Relaxed structures: GaN/Al0.5625Ga0.4375N on AlN(0001)

Each layer is strained to the substrate's lattice, and an alloy is one quasirandom cell.

A superlattice of the two layers (Al14Ga34N48), relaxed in r2SCAN:
96
Lattice="6.204 0 0 -3.102 5.3728 0 0 0 31.0323" pbc="T T T"
N 1.551 0.898 0.613
N 0 3.575 0.617
N 3.103 3.576 0.619
N 4.653 0.898 0.673
Ga 0.008 1.793 1.324
Ga 3.095 1.792 1.324
Ga -1.551 4.477 1.302
Ga 1.551 4.467 1.313
N 0.003 1.79 3.267
N 3.1 1.79 3.267
N -1.551 4.477 3.254
N 1.551 4.473 3.26
Ga 1.551 0.892 3.942
Ga 4.653 0.893 3.936
Ga -0.001 3.582 3.939
Ga 3.103 3.582 3.939
N 1.551 0.893 5.889
N 4.653 0.894 5.885
N 0 3.582 5.887
N 3.103 3.582 5.887
Ga 0 1.79 6.564
Ga 3.103 1.79 6.564
Ga -1.551 4.476 6.567
Ga 1.551 4.476 6.564
N 0 1.791 8.511
N 3.102 1.791 8.511
N -1.551 4.476 8.513
N 1.551 4.476 8.511
Ga 1.551 0.895 9.186
Ga 4.653 0.895 9.186
Ga 0.001 3.582 9.189
Ga 3.102 3.582 9.19
N 1.551 0.896 11.132
N 4.653 0.895 11.132
N 0.001 3.582 11.137
N 3.102 3.582 11.138
Ga 0 1.789 11.81
Ga 3.102 1.789 11.81
Ga -1.551 4.479 11.812
Ga 1.551 4.479 11.814
N 0 1.789 13.756
N 3.103 1.788 13.756
N -1.55 4.481 13.761
N 1.551 4.481 13.765
Ga 1.551 0.898 14.443
Ga 4.653 0.899 14.447
Ga -0.001 3.58 14.434
Ga 3.103 3.58 14.431
N 1.55 0.933 16.399
N 4.653 0.934 16.409
N -0.002 3.542 16.378
N 3.104 3.543 16.374
Al 0.003 1.791 17.024
Al 3.099 1.792 17.019
Ga -1.552 4.476 17.036
Ga 1.552 4.473 17.029
N 0.034 1.813 18.916
N 3.067 1.816 18.907
N 1.553 4.437 18.972
N -1.553 4.476 18.988
Al 1.554 0.901 19.554
Ga 4.65 0.904 19.567
Al -0.002 3.579 19.572
Al 3.104 3.575 19.579
N 1.587 0.881 21.437
N 4.619 0.882 21.505
N -0.001 3.618 21.456
N 3.104 3.579 21.475
Ga 0.01 1.791 22.107
Al 3.093 1.793 22.097
Al -1.551 4.484 22.08
Al 1.552 4.473 22.084
N 0.034 1.771 24.042
N 3.064 1.771 23.981
N -1.552 4.524 23.974
N 1.55 4.48 23.965
Ga 3.104 3.582 24.643
Al 1.557 0.894 24.658
Ga 4.644 0.897 24.667
Ga -0.005 3.591 24.655
N 1.554 0.932 26.555
N 4.651 0.933 26.622
N -0.003 3.548 26.593
N 3.105 3.544 26.585
Al 0.009 1.787 27.215
Al 3.093 1.788 27.22
Ga -1.552 4.486 27.24
Ga 1.552 4.475 27.239
N 0.038 1.809 29.107
N 3.064 1.81 29.11
N 1.552 4.437 29.177
N -1.551 4.478 29.192
Al 1.551 0.901 29.761
Ga 4.654 0.904 29.767
Al -0.001 3.573 29.766
Al 3.103 3.573 29.769

A superlattice of the two layers (Al15Ga33N48), relaxed in r2SCAN:
96
Lattice="6.204 0 0 -3.102 5.3728 0 0 0 31.0323" pbc="T T T"
N 3.099 1.791 0.607
N -1.551 4.477 0.596
N 1.551 4.473 0.602
N 0.002 1.791 0.669
Ga 1.559 0.888 1.311
Ga 4.644 0.889 1.304
Ga -0.001 3.591 1.308
Ga 3.103 3.582 1.296
N 3.103 3.582 3.248
N 1.554 0.892 3.257
N 4.65 0.893 3.253
N 0 3.585 3.255
Ga 0 1.79 3.926
Ga 3.103 1.791 3.932
Ga -1.552 4.475 3.935
Ga 1.552 4.476 3.933
N 0 1.79 5.878
N 3.103 1.791 5.882
N -1.551 4.476 5.884
N 1.552 4.476 5.882
Ga 1.551 0.896 6.559
Ga 4.654 0.895 6.559
Ga 0.001 3.581 6.559
Ga 3.102 3.581 6.562
N 1.551 0.896 8.508
N 4.654 0.895 8.508
N 0.001 3.581 8.508
N 3.102 3.581 8.51
Ga 0 1.79 9.186
Ga 3.103 1.79 9.186
Ga -1.55 4.477 9.184
Ga 1.551 4.478 9.186
N 0 1.791 11.136
N 3.103 1.79 11.136
N -1.55 4.478 11.131
N 1.551 4.478 11.135
Ga 1.551 0.894 11.812
Ga 4.654 0.895 11.816
Ga -0.001 3.582 11.811
Ga 3.103 3.582 11.809
N 1.551 0.893 13.76
N 4.654 0.895 13.77
N -0.001 3.583 13.76
N 3.104 3.584 13.756
Ga 0.003 1.793 14.443
Ga 3.1 1.795 14.44
Ga -1.552 4.477 14.446
Ga 1.552 4.473 14.441
N 0.034 1.812 16.397
N 3.068 1.815 16.389
N 1.553 4.436 16.394
N -1.553 4.476 16.411
Al 1.554 0.893 17.006
Ga 4.65 0.896 17.02
Al -0.002 3.586 17.012
Al 3.104 3.583 17.02
N 1.586 0.877 18.889
N -0.001 3.621 18.901
N 3.103 3.582 18.921
N 4.62 0.88 18.959
Al 3.092 1.793 19.543
Al -1.551 4.483 19.532
Al 1.551 4.472 19.537
Ga 0.01 1.793 19.555
N 3.063 1.771 21.43
N -1.552 4.522 21.427
N 1.549 4.479 21.418
N 0.034 1.771 21.493
Al 1.557 0.894 22.11
Ga 4.643 0.897 22.118
Ga -0.005 3.59 22.108
Ga 3.104 3.581 22.095
N 1.554 0.932 24.01
N -0.003 3.547 24.048
N 3.105 3.543 24.037
N 4.651 0.934 24.077
Al 0.009 1.787 24.673
Al 3.093 1.789 24.675
Ga -1.553 4.485 24.693
Ga 1.553 4.474 24.692
N 0.038 1.809 26.57
N 3.064 1.813 26.566
N 1.554 4.436 26.632
N -1.553 4.478 26.647
Al 1.553 0.9 27.221
Ga 4.651 0.903 27.223
Al -0.001 3.577 27.226
Al 3.103 3.574 27.236
N 1.586 0.879 29.108
N 0 3.617 29.111
N 3.103 3.577 29.131
N 4.62 0.879 29.164
Al -1.551 4.477 29.738
Al 1.552 4.469 29.747
Ga 0.007 1.793 29.769
Al 3.096 1.794 29.756
